Relaxed crystal structures

Rb2NaInF6 (Fm-3m), relaxed in r2SCAN+rVV10:
{"group": "Fm-3m", "cell": {"a": 8.593}, "sites": [["Rb", "8c", 0.25, 0.25, 0.25], ["Na", "4a", 0, 0, 0], ["In", "4b", 0.5, 0.5, 0.5], ["F", "24e", 0.2589, 0, 0]]}

NaIn2AlF6 (Fm-3m), relaxed in r2SCAN+rVV10:
{"group": "Fm-3m", "cell": {"a": 8.243}, "sites": [["In", "8c", 0.25, 0.25, 0.25], ["Na", "4a", 0, 0, 0], ["Al", "4b", 0.5, 0.5, 0.5], ["F", "24e", 0.279, 0, 0]]}

NaIn2GaF6 (Fm-3m), relaxed in r2SCAN+rVV10:
{"group": "Fm-3m", "cell": {"a": 8.337}, "sites": [["In", "8c", 0.25, 0.25, 0.25], ["Na", "4a", 0, 0, 0], ["Ga", "4b", 0.5, 0.5, 0.5], ["F", "24e", 0.272, 0, 0]]}

Na6HSe2F (Fm-3m), relaxed in r2SCAN+rVV10:
{"group": "Fm-3m", "cell": {"a": 8.929}, "sites": [["Se", "8c", 0.25, 0.25, 0.25], ["H", "4a", 0, 0, 0], ["F", "4b", 0.5, 0.5, 0.5], ["Na", "24e", 0.2506, 0, 0]]}

Na6HSe2Cl (Fm-3m), relaxed in r2SCAN+rVV10:
{"group": "Fm-3m", "cell": {"a": 9.441}, "sites": [["Se", "8c", 0.25, 0.25, 0.25], ["H", "4a", 0, 0, 0], ["Cl", "4b", 0.5, 0.5, 0.5], ["Na", "24e", 0.2349, 0, 0]]}

Na6HS2F (Fm-3m), relaxed in r2SCAN+rVV10:
{"group": "Fm-3m", "cell": {"a": 8.722}, "sites": [["S", "8c", 0.25, 0.25, 0.25], ["H", "4a", 0, 0, 0], ["F", "4b", 0.5, 0.5, 0.5], ["Na", "24e", 0.2497, 0, 0]]}

Na6NHBr2 (Fm-3m), relaxed in r2SCAN:
{"group": "Fm-3m", "cell": {"a": 9.492}, "sites": [["Br", "8c", 0.25, 0.25, 0.25], ["H", "4a", 0, 0, 0], ["N", "4b", 0.5, 0.5, 0.5], ["Na", "24e", 0.2611, 0, 0]]}

Na6OSBr2 (Fm-3m), relaxed in r2SCAN:
{"group": "Fm-3m", "cell": {"a": 9.721}, "sites": [["Br", "8c", 0.25, 0.25, 0.25], ["S", "4a", 0, 0, 0], ["O", "4b", 0.5, 0.5, 0.5], ["Na", "24e", 0.2685, 0, 0]]}

Na2LiAlH6 (Fm-3m), relaxed in r2SCAN+rVV10:
{"group": "Fm-3m", "cell": {"a": 7.265}, "sites": [["Na", "8c", 0.25, 0.25, 0.25], ["Li", "4a", 0, 0, 0], ["Al", "4b", 0.5, 0.5, 0.5], ["H", "24e", 0.2611, 0, 0]]}
